Relaxed structures: Fm-3m Cu(100) on R-3m CaGa2As2(10-14)

12 cells of Cu(100) on 2 of CaGa2As2(10-14), with [01-2] along [1-210]; the film is strained by +3.6% and −4.8% in the plane and +1.3% along its normal. The learned potential PET-MAD placed the film on the substrate, for up to three pairs of terminations. DFT then relaxed up to 6 Å on each side of the interface, with the rest of the substrate held and the rest of the film rigid, and the same atoms of each slab alone.

The interface (As32Ca16Cu84Ga32), relaxed in r2SCAN+rVV10:
164
Lattice="-7.9522 0 0 -3.9761 -9.4823 0 0 0 48" pbc="T T F"
As -7.953 -4.434 6.844
As -3.977 -4.434 6.844
Ga -9.941 -5.887 6.862
Ga -5.965 -5.887 6.862
Ca -5.968 -2.197 7.002
Ca -1.992 -2.197 7.002
As -7.954 -0.082 6.962
As -3.978 -0.082 6.962
Ga -9.941 -8.239 7.529
Ga -5.965 -8.239 7.529
Ga -7.95 -4.209 9.42
Ga -3.973 -4.209 9.42
As -5.962 -2.77 9.916
As -1.986 -2.77 9.916
Ca -7.953 -0.522 9.954
Ca -3.976 -0.522 9.954
As -9.939 -7.789 10.065
As -5.963 -7.789 10.065
Ga -7.951 -6.347 10.577
Ga -3.975 -6.347 10.577
Ga -5.964 -2.535 12.408
Ga -1.988 -2.535 12.408
As -7.952 -1.087 12.918
As -3.976 -1.087 12.918
Ca -9.94 -8.336 12.994
Ca -5.964 -8.336 12.994
As -7.952 -6.103 13.07
As -3.976 -6.103 13.07
Ga -5.964 -4.655 13.581
Ga -1.988 -4.655 13.581
Ga -7.952 -0.868 15.421
Ga -3.976 -0.868 15.421
As -9.94 -8.902 15.931
As -5.964 -8.902 15.931
Ca -7.952 -6.669 16.007
Ca -3.976 -6.669 16.007
As -5.964 -4.436 16.083
As -1.988 -4.436 16.083
Ga -7.952 -2.988 16.594
Ga -3.976 -2.988 16.594
Ga -9.94 -8.683 18.433
Ga -5.964 -8.683 18.433
As -7.952 -7.235 18.944
As -3.976 -7.235 18.944
Ca -9.94 -5.002 19.02
Ca -5.964 -5.002 19.02
As -7.952 -2.768 19.096
As -3.976 -2.768 19.096
Ga -5.964 -1.321 19.607
Ga -1.988 -1.321 19.607
Ga -7.952 -7.016 21.446
Ga -3.976 -7.016 21.446
As -9.94 -5.568 21.957
As -5.964 -5.568 21.957
Ca -7.952 -3.334 22.033
Ca -3.976 -3.334 22.033
As -5.964 -1.101 22.109
As -1.988 -1.101 22.109
Ga -7.952 -9.136 22.619
Ga -3.976 -9.136 22.619
Ga -9.94 -5.336 24.467
Ga -5.965 -5.323 24.459
As -3.975 -3.874 24.933
As -7.954 -3.885 24.959
As -7.951 -8.926 25.099
As -3.969 -8.905 25.095
Ca -5.964 -1.674 25.079
Ca -1.988 -1.684 25.094
Ga -9.918 -7.466 25.65
Ga -5.976 -7.48 25.576
Ga -7.937 -3.557 27.47
Ga -3.993 -3.522 27.456
Ca -7.954 -9.395 28.02
Ca -3.971 -9.407 27.96
As -5.95 -7.198 28.088
As -5.983 -2.127 28.11
As -9.952 -7.175 28.189
As -1.977 -2.186 28.186
Ga -4.022 -5.717 28.466
Ga -7.873 -5.695 28.63
Cu -10.163 -8.701 30.439
Cu -2.557 -3.233 30.421
Cu -4.905 -2.406 30.418
Cu -7.18 -1.631 30.413
Cu -1.615 -0.875 30.411
Cu -4.579 -7.914 30.505
Cu -6.923 -7.24 30.496
Cu -5.848 -4.841 30.534
Cu -8.178 -4.033 30.508
Cu -9.235 -6.355 30.58
Cu -3.564 -5.566 30.765
Cu -3.912 -0.083 30.758
Cu -7.872 -0.08 32.197
Cu -6.191 -8.773 32.32
Cu -7.536 -5.593 32.301
Cu -9.851 -4.734 32.346
Cu -4.249 -3.924 32.319
Cu -6.559 -3.211 32.29
Cu -8.842 -2.413 32.268
Cu -3.222 -1.705 32.329
Cu -5.577 -0.865 32.323
Cu -8.537 -7.932 32.367
Cu -10.859 -7.225 32.372
Cu -5.244 -6.411 32.377
Cu -10.19 -8.777 34.144
Cu -4.553 -8.002 34.14
Cu -6.879 -7.175 34.144
Cu -9.204 -6.362 34.139
Cu -3.575 -5.575 34.122
Cu -5.89 -4.786 34.123
Cu -8.199 -3.997 34.133
Cu -7.218 -1.628 34.122
Cu -1.573 -0.865 34.113
Cu -3.889 -0.071 34.134
Cu -2.567 -3.213 34.158
Cu -4.905 -2.42 34.154
Cu -6.217 -8.752 35.96
Cu -8.536 -7.962 35.96
Cu -10.856 -7.172 35.96
Cu -5.223 -6.382 35.96
Cu -7.542 -5.592 35.96
Cu -9.862 -4.801 35.96
Cu -4.229 -4.011 35.96
Cu -6.548 -3.221 35.96
Cu -8.868 -2.431 35.96
Cu -3.235 -1.641 35.96
Cu -5.554 -0.85 35.96
Cu -7.874 -0.06 35.96
Cu -10.191 -8.751 37.738
Cu -4.558 -7.961 37.738
Cu -6.878 -7.171 37.738
Cu -9.197 -6.381 37.738
Cu -3.564 -5.59 37.738
Cu -5.884 -4.8 37.738
Cu -8.203 -4.01 37.738
Cu -2.57 -3.22 37.738
Cu -4.89 -2.43 37.738
Cu -7.209 -1.639 37.738
Cu -1.576 -0.849 37.738
Cu -3.896 -0.059 37.738
Cu -6.219 -8.753 39.536
Cu -8.538 -7.963 39.536
Cu -10.858 -7.173 39.536
Cu -5.225 -6.383 39.536
Cu -7.544 -5.593 39.536
Cu -9.864 -4.802 39.536
Cu -4.231 -4.012 39.536
Cu -6.55 -3.222 39.536
Cu -8.87 -2.432 39.536
Cu -3.237 -1.642 39.536
Cu -5.556 -0.851 39.536
Cu -7.876 -0.061 39.536
Cu -10.194 -8.754 41.278
Cu -4.561 -7.964 41.278
Cu -6.88 -7.173 41.278
Cu -9.2 -6.383 41.278
Cu -3.567 -5.593 41.278
Cu -5.886 -4.803 41.278
Cu -8.206 -4.013 41.278
Cu -2.573 -3.223 41.278
Cu -4.892 -2.432 41.278
Cu -7.212 -1.642 41.278
Cu -1.579 -0.852 41.278
Cu -3.898 -0.062 41.278

The strained slab of Fm-3m Cu(100) alone (Cu84), relaxed in r2SCAN+rVV10:
84
Lattice="-7.9522 0 0 -3.9761 -9.4823 0 0 0 24" pbc="T T F"
Cu -10.19 -8.756 6.611
Cu -4.557 -7.966 6.611
Cu -6.876 -7.176 6.611
Cu -9.196 -6.386 6.611
Cu -3.563 -5.596 6.611
Cu -5.882 -4.805 6.611
Cu -8.202 -4.015 6.611
Cu -2.569 -3.225 6.611
Cu -4.888 -2.435 6.611
Cu -7.208 -1.645 6.611
Cu -1.575 -0.854 6.611
Cu -3.894 -0.064 6.611
Cu -6.214 -8.756 8.364
Cu -8.533 -7.966 8.364
Cu -10.852 -7.176 8.364
Cu -5.22 -6.386 8.364
Cu -7.539 -5.596 8.364
Cu -9.858 -4.805 8.364
Cu -4.226 -4.015 8.364
Cu -6.545 -3.225 8.364
Cu -8.865 -2.435 8.364
Cu -3.232 -1.645 8.364
Cu -5.551 -0.854 8.364
Cu -7.87 -0.064 8.364
Cu -10.19 -8.756 10.179
Cu -4.557 -7.966 10.179
Cu -6.876 -7.176 10.179
Cu -9.196 -6.386 10.179
Cu -3.563 -5.595 10.179
Cu -5.882 -4.805 10.179
Cu -8.202 -4.015 10.179
Cu -2.569 -3.225 10.179
Cu -4.888 -2.435 10.179
Cu -7.208 -1.645 10.179
Cu -1.575 -0.854 10.179
Cu -3.894 -0.064 10.179
Cu -6.213 -8.756 11.998
Cu -8.533 -7.966 11.998
Cu -10.852 -7.176 11.998
Cu -5.219 -6.386 11.998
Cu -7.539 -5.595 11.998
Cu -9.858 -4.805 11.998
Cu -4.225 -4.015 11.998
Cu -6.545 -3.225 11.998
Cu -8.864 -2.435 11.998
Cu -3.231 -1.644 11.998
Cu -5.551 -0.854 11.998
Cu -7.87 -0.064 11.998
Cu -10.188 -8.755 13.776
Cu -4.555 -7.965 13.776
Cu -6.874 -7.175 13.776
Cu -9.194 -6.384 13.776
Cu -3.561 -5.594 13.776
Cu -5.88 -4.804 13.776
Cu -8.2 -4.014 13.776
Cu -2.567 -3.224 13.776
Cu -4.886 -2.433 13.776
Cu -7.205 -1.643 13.776
Cu -1.573 -0.853 13.776
Cu -3.892 -0.063 13.776
Cu -6.215 -8.757 15.574
Cu -8.535 -7.967 15.574
Cu -10.854 -7.177 15.574
Cu -5.221 -6.386 15.574
Cu -7.541 -5.596 15.574
Cu -9.86 -4.806 15.574
Cu -4.227 -4.016 15.574
Cu -6.547 -3.226 15.574
Cu -8.866 -2.436 15.574
Cu -3.233 -1.645 15.574
Cu -5.553 -0.855 15.574
Cu -7.872 -0.065 15.574
Cu -10.19 -8.758 17.317
Cu -4.557 -7.967 17.317
Cu -6.877 -7.177 17.317
Cu -9.196 -6.387 17.317
Cu -3.563 -5.597 17.317
Cu -5.883 -4.807 17.317
Cu -8.202 -4.016 17.317
Cu -2.569 -3.226 17.317
Cu -4.889 -2.436 17.317
Cu -7.208 -1.646 17.317
Cu -1.575 -0.856 17.317
Cu -3.895 -0.066 17.317
